Relaxed structures from a DFT study of SiI3OH adsorbed on Si-terminated tetragonal MoSi2(112)

They can include metastable forms and reference structures, such as a clean host or a free molecule. Learned potentials proposed many of the starting structures, and made any amorphous part.

A slab (HI3Mo24OSi61), relaxed in rev-vdW-DF2 with the first 48 atoms held:
90
Lattice="12.8556 0 0 -3.222 9.6417 0 0 0 27.5" pbc="T T F"
Si 3.178 3.18 6
Si 9.606 3.18 6
Si -0.039 6.394 6
Si 6.389 6.394 6
Si 3.172 9.608 6
Si 9.6 9.608 6
Si 5.609 2.397 6.673
Si 12.036 2.397 6.673
Si 2.392 5.611 6.673
Si 8.82 5.611 6.673
Si -0.825 8.825 6.673
Si 5.603 8.825 6.673
Mo 1.581 1.583 7.321
Mo 8.009 1.583 7.321
Mo 4.793 4.797 7.321
Mo 11.22 4.797 7.321
Mo 1.576 8.011 7.321
Mo 8.004 8.011 7.321
Si 3.982 0.769 7.968
Si 10.41 0.769 7.968
Si 0.765 3.983 7.968
Si 7.193 3.983 7.968
Si 3.977 7.197 7.968
Si 10.404 7.197 7.968
Si 3.196 3.199 8.641
Si 9.624 3.199 8.641
Si -0.02 6.413 8.641
Si 6.407 6.413 8.641
Si 3.191 9.627 8.641
Si 9.619 9.627 8.641
Mo 5.597 2.385 9.289
Mo 12.024 2.385 9.289
Mo 2.38 5.599 9.289
Mo 8.808 5.599 9.289
Mo -0.836 8.813 9.289
Mo 5.591 8.813 9.289
Si 1.57 1.571 9.937
Si 7.997 1.571 9.937
Si 4.781 4.785 9.937
Si 11.209 4.785 9.937
Si 1.564 7.999 9.937
Si 7.992 7.999 9.937
Si 4 0.787 10.609
Si 10.428 0.787 10.609
Si 0.784 4.001 10.609
Si 7.212 4.001 10.609
Si 3.995 7.215 10.609
Si 10.423 7.215 10.609
Mo 3.19 3.186 11.261
Mo 9.616 3.188 11.265
Mo -0.028 6.404 11.263
Mo 6.401 6.403 11.263
Mo 3.182 9.616 11.262
Mo 9.612 9.618 11.274
Si 12.029 2.414 11.822
Si 2.396 5.62 11.846
Si 5.593 8.837 11.836
Si 5.607 2.403 11.852
Si 8.822 5.612 11.859
Si -0.822 8.825 11.854
Si 1.606 1.571 12.712
Si 8.015 1.567 12.728
Si 4.801 4.778 12.729
Si 11.233 4.782 12.741
Si 1.586 7.995 12.729
Si 8.021 7.991 12.713
Mo 4.022 0.807 13.17
Mo 10.448 0.81 13.173
Mo 0.813 4.02 13.16
Mo 7.238 4.019 13.169
Mo -2.407 7.232 13.171
Mo 4.019 7.233 13.173
Si 3.225 3.147 13.862
Si 9.65 3.145 13.863
Si 6.44 6.335 13.859
Si 0.007 6.357 13.863
Si 3.213 9.568 13.864
Si 9.636 9.55 13.875
Si -0.537 2.251 14.28
Si 5.841 2.286 14.331
Si 2.604 5.509 14.32
Si -0.603 8.722 14.334
Si 5.883 8.665 14.276
Si 9.055 5.494 14.351
H 9.321 0.964 15.98
O 9.253 1.1 16.96
I -0.504 2.448 17.291
I 8.309 8.186 17.261
Si 10.58 0.743 17.83
I 9.971 0.943 20.177

A slab (HI3Mo24OSi61), relaxed in rev-vdW-DF2 with the first 48 atoms held:
90
Lattice="12.8556 0 0 -3.222 9.6417 0 0 0 27.5" pbc="T T F"
Si 3.178 3.18 6
Si 9.606 3.18 6
Si -0.039 6.394 6
Si 6.389 6.394 6
Si 3.172 9.608 6
Si 9.6 9.608 6
Si 5.609 2.397 6.673
Si 12.036 2.397 6.673
Si 2.392 5.611 6.673
Si 8.82 5.611 6.673
Si -0.825 8.825 6.673
Si 5.603 8.825 6.673
Mo 1.581 1.583 7.321
Mo 8.009 1.583 7.321
Mo 4.793 4.797 7.321
Mo 11.22 4.797 7.321
Mo 1.576 8.011 7.321
Mo 8.004 8.011 7.321
Si 3.982 0.769 7.968
Si 10.41 0.769 7.968
Si 0.765 3.983 7.968
Si 7.193 3.983 7.968
Si 3.977 7.197 7.968
Si 10.404 7.197 7.968
Si 3.196 3.199 8.641
Si 9.624 3.199 8.641
Si -0.02 6.413 8.641
Si 6.407 6.413 8.641
Si 3.191 9.627 8.641
Si 9.619 9.627 8.641
Mo 5.597 2.385 9.289
Mo 12.024 2.385 9.289
Mo 2.38 5.599 9.289
Mo 8.808 5.599 9.289
Mo -0.836 8.813 9.289
Mo 5.591 8.813 9.289
Si 1.57 1.571 9.937
Si 7.997 1.571 9.937
Si 4.781 4.785 9.937
Si 11.209 4.785 9.937
Si 1.564 7.999 9.937
Si 7.992 7.999 9.937
Si 4 0.787 10.609
Si 10.428 0.787 10.609
Si 0.784 4.001 10.609
Si 7.212 4.001 10.609
Si 3.995 7.215 10.609
Si 10.423 7.215 10.609
Mo 3.191 3.19 11.272
Mo 9.616 3.188 11.262
Mo -0.028 6.404 11.263
Mo 6.398 6.401 11.262
Mo 3.183 9.615 11.263
Mo 9.61 9.616 11.262
Si 12.034 2.403 11.85
Si 2.387 5.626 11.834
Si 5.598 8.836 11.849
Si 5.611 2.399 11.852
Si 8.821 5.614 11.852
Si -0.826 8.831 11.852
Si 1.589 1.566 12.724
Si 8.024 1.566 12.736
Si 4.816 4.783 12.709
Si 11.229 4.782 12.729
Si 1.585 7.997 12.73
Si 8.023 7.994 12.716
Mo 4.024 0.807 13.171
Mo 10.457 0.81 13.172
Mo 0.804 4.02 13.16
Mo 7.237 4.022 13.167
Mo -2.409 7.236 13.169
Mo 4.022 7.238 13.178
Si 3.212 3.13 13.871
Si 9.652 3.148 13.86
Si 6.432 6.34 13.865
Si 0.006 6.351 13.861
Si 3.212 9.575 13.855
Si 9.648 9.573 13.862
Si -0.577 2.293 14.325
Si 5.845 2.285 14.33
Si 2.655 5.468 14.299
Si 9.044 5.509 14.334
Si -0.589 8.71 14.331
Si 5.9 8.678 14.311
H 3.677 7.905 16.04
O 3.704 7.993 17.025
I 5.784 5.29 17.284
I 1.822 5.183 17.354
Si 3.8 6.614 17.887
I 3.777 7.252 20.235

A slab (HI3Mo24OSi61), relaxed in rev-vdW-DF2 with the first 48 atoms held:
90
Lattice="12.8556 0 0 -3.222 9.6417 0 0 0 27.5" pbc="T T F"
Si 3.178 3.18 6
Si 9.606 3.18 6
Si -0.039 6.394 6
Si 6.389 6.394 6
Si 3.172 9.608 6
Si 9.6 9.608 6
Si 5.609 2.397 6.673
Si 12.036 2.397 6.673
Si 2.392 5.611 6.673
Si 8.82 5.611 6.673
Si -0.825 8.825 6.673
Si 5.603 8.825 6.673
Mo 1.581 1.583 7.321
Mo 8.009 1.583 7.321
Mo 4.793 4.797 7.321
Mo 11.22 4.797 7.321
Mo 1.576 8.011 7.321
Mo 8.004 8.011 7.321
Si 3.982 0.769 7.968
Si 10.41 0.769 7.968
Si 0.765 3.983 7.968
Si 7.193 3.983 7.968
Si 3.977 7.197 7.968
Si 10.404 7.197 7.968
Si 3.196 3.199 8.641
Si 9.624 3.199 8.641
Si -0.02 6.413 8.641
Si 6.407 6.413 8.641
Si 3.191 9.627 8.641
Si 9.619 9.627 8.641
Mo 5.597 2.385 9.289
Mo 12.024 2.385 9.289
Mo 2.38 5.599 9.289
Mo 8.808 5.599 9.289
Mo -0.836 8.813 9.289
Mo 5.591 8.813 9.289
Si 1.57 1.571 9.937
Si 7.997 1.571 9.937
Si 4.781 4.785 9.937
Si 11.209 4.785 9.937
Si 1.564 7.999 9.937
Si 7.992 7.999 9.937
Si 4 0.787 10.609
Si 10.428 0.787 10.609
Si 0.784 4.001 10.609
Si 7.212 4.001 10.609
Si 3.995 7.215 10.609
Si 10.423 7.215 10.609
Mo 3.188 3.189 11.264
Mo 9.618 3.188 11.264
Mo -0.029 6.402 11.266
Mo 6.399 6.402 11.261
Mo 3.183 9.617 11.264
Mo 9.611 9.615 11.261
Si 8.814 5.623 11.836
Si -0.825 8.833 11.85
Si 5.601 8.832 11.846
Si 5.607 2.403 11.851
Si 12.039 2.401 11.853
Si 2.391 5.618 11.852
Si 1.597 1.57 12.73
Si 8.019 1.564 12.722
Si 4.804 4.781 12.725
Si 11.241 4.781 12.714
Si 1.59 7.995 12.728
Si 8.016 7.995 12.724
Mo 4.026 0.809 13.171
Mo 10.457 0.806 13.168
Mo 0.808 4.023 13.171
Mo 7.237 4.02 13.166
Mo -2.409 7.238 13.173
Mo 4.021 7.236 13.167
Si 9.649 9.579 13.848
Si 3.224 3.144 13.864
Si 9.646 3.12 13.857
Si 6.431 6.344 13.863
Si 0.007 6.353 13.868
Si 3.22 9.568 13.866
Si -0.576 2.281 14.335
Si 5.856 2.282 14.326
Si 9.105 5.448 14.291
Si 2.635 5.501 14.329
Si -0.573 8.704 14.323
Si 5.865 8.691 14.316
H 9.385 7.732 15.904
O 9.21 8.059 16.823
I 9.353 4.746 17.557
I 6.044 6.998 17.58
Si 8.494 7.055 17.884
I 9.042 7.87 20.113

A slab (HI3Mo24OSi61), relaxed in rev-vdW-DF2 with the first 48 atoms held:
90
Lattice="12.8556 0 0 -3.222 9.6417 0 0 0 27.5" pbc="T T F"
Si 3.178 3.18 6
Si 9.606 3.18 6
Si -0.039 6.394 6
Si 6.389 6.394 6
Si 3.172 9.608 6
Si 9.6 9.608 6
Si 5.609 2.397 6.673
Si 12.036 2.397 6.673
Si 2.392 5.611 6.673
Si 8.82 5.611 6.673
Si -0.825 8.825 6.673
Si 5.603 8.825 6.673
Mo 1.581 1.583 7.321
Mo 8.009 1.583 7.321
Mo 4.793 4.797 7.321
Mo 11.22 4.797 7.321
Mo 1.576 8.011 7.321
Mo 8.004 8.011 7.321
Si 3.982 0.769 7.968
Si 10.41 0.769 7.968
Si 0.765 3.983 7.968
Si 7.193 3.983 7.968
Si 3.977 7.197 7.968
Si 10.404 7.197 7.968
Si 3.196 3.199 8.641
Si 9.624 3.199 8.641
Si -0.02 6.413 8.641
Si 6.407 6.413 8.641
Si 3.191 9.627 8.641
Si 9.619 9.627 8.641
Mo 5.597 2.385 9.289
Mo 12.024 2.385 9.289
Mo 2.38 5.599 9.289
Mo 8.808 5.599 9.289
Mo -0.836 8.813 9.289
Mo 5.591 8.813 9.289
Si 1.57 1.571 9.937
Si 7.997 1.571 9.937
Si 4.781 4.785 9.937
Si 11.209 4.785 9.937
Si 1.564 7.999 9.937
Si 7.992 7.999 9.937
Si 4 0.787 10.609
Si 10.428 0.787 10.609
Si 0.784 4.001 10.609
Si 7.212 4.001 10.609
Si 3.995 7.215 10.609
Si 10.423 7.215 10.609
Mo 3.189 3.189 11.263
Mo 9.616 3.19 11.263
Mo -0.029 6.402 11.263
Mo 6.4 6.404 11.274
Mo 3.182 9.616 11.266
Mo 9.612 9.614 11.261
Si 12.04 2.406 11.846
Si 2.382 5.623 11.837
Si 5.596 8.841 11.822
Si 5.611 2.399 11.858
Si 8.822 5.611 11.854
Si -0.827 8.831 11.851
Si 1.589 1.565 12.729
Si 8.021 1.568 12.742
Si 4.809 4.777 12.712
Si 11.23 4.782 12.729
Si 1.582 7.995 12.727
Si 8.028 7.999 12.713
Mo 4.026 0.806 13.169
Mo 10.457 0.806 13.159
Mo 0.808 4.019 13.173
Mo 7.237 4.019 13.171
Mo -2.411 7.235 13.17
Mo 4.014 7.238 13.173
Si 3.228 3.122 13.859
Si 9.651 3.143 13.863
Si 6.424 6.338 13.874
Si 0.002 6.354 13.864
Si 3.216 9.573 13.863
Si 9.648 9.575 13.862
Si -0.609 2.296 14.319
Si 2.671 5.451 14.277
Si 9.04 5.509 14.334
Si -0.592 8.713 14.331
Si 5.885 8.679 14.281
Si 5.844 2.281 14.35
H 2.886 7.374 16.006
O 2.83 7.509 16.987
I 5.125 4.964 17.245
I 5.926 8.872 17.285
Si 4.17 7.155 17.839
I 3.588 7.344 20.194

A slab (HI3Mo24OSi61), relaxed in rev-vdW-DF2 with the first 48 atoms held:
90
Lattice="12.8556 0 0 -3.222 9.6417 0 0 0 27.5" pbc="T T F"
Si 3.178 3.18 6
Si 9.606 3.18 6
Si -0.039 6.394 6
Si 6.389 6.394 6
Si 3.172 9.608 6
Si 9.6 9.608 6
Si 5.609 2.397 6.673
Si 12.036 2.397 6.673
Si 2.392 5.611 6.673
Si 8.82 5.611 6.673
Si -0.825 8.825 6.673
Si 5.603 8.825 6.673
Mo 1.581 1.583 7.321
Mo 8.009 1.583 7.321
Mo 4.793 4.797 7.321
Mo 11.22 4.797 7.321
Mo 1.576 8.011 7.321
Mo 8.004 8.011 7.321
Si 3.982 0.769 7.968
Si 10.41 0.769 7.968
Si 0.765 3.983 7.968
Si 7.193 3.983 7.968
Si 3.977 7.197 7.968
Si 10.404 7.197 7.968
Si 3.196 3.199 8.641
Si 9.624 3.199 8.641
Si -0.02 6.413 8.641
Si 6.407 6.413 8.641
Si 3.191 9.627 8.641
Si 9.619 9.627 8.641
Mo 5.597 2.385 9.289
Mo 12.024 2.385 9.289
Mo 2.38 5.599 9.289
Mo 8.808 5.599 9.289
Mo -0.836 8.813 9.289
Mo 5.591 8.813 9.289
Si 1.57 1.571 9.937
Si 7.997 1.571 9.937
Si 4.781 4.785 9.937
Si 11.209 4.785 9.937
Si 1.564 7.999 9.937
Si 7.992 7.999 9.937
Si 4 0.787 10.609
Si 10.428 0.787 10.609
Si 0.784 4.001 10.609
Si 7.212 4.001 10.609
Si 3.995 7.215 10.609
Si 10.423 7.215 10.609
Mo 3.19 3.186 11.261
Mo 9.616 3.188 11.265
Mo -0.028 6.404 11.262
Mo 6.401 6.403 11.263
Mo 3.183 9.616 11.262
Mo 9.612 9.618 11.274
Si 12.029 2.414 11.823
Si 2.396 5.62 11.846
Si 5.594 8.836 11.837
Si 5.607 2.403 11.852
Si 8.822 5.613 11.858
Si -0.822 8.825 11.854
Si 1.606 1.571 12.713
Si 8.015 1.567 12.727
Si 4.801 4.779 12.73
Si 11.233 4.782 12.742
Si 1.586 7.996 12.73
Si 8.02 7.991 12.714
Mo 4.022 0.807 13.17
Mo 10.448 0.81 13.173
Mo 0.813 4.02 13.16
Mo 7.237 4.019 13.169
Mo -2.407 7.233 13.171
Mo 4.019 7.233 13.173
Si 3.225 3.147 13.862
Si 9.65 3.145 13.863
Si 6.441 6.337 13.859
Si 0.008 6.357 13.863
Si 3.214 9.569 13.864
Si 9.636 9.551 13.874
Si -0.537 2.252 14.282
Si 5.839 2.287 14.331
Si 2.604 5.51 14.32
Si -0.605 8.723 14.334
Si 5.879 8.668 14.278
Si 9.053 5.496 14.351
H 9.32 0.954 16.011
O 9.262 1.073 16.994
I -0.499 2.443 17.29
I 8.339 8.175 17.254
Si 10.604 0.723 17.845
I 10.025 0.91 20.201
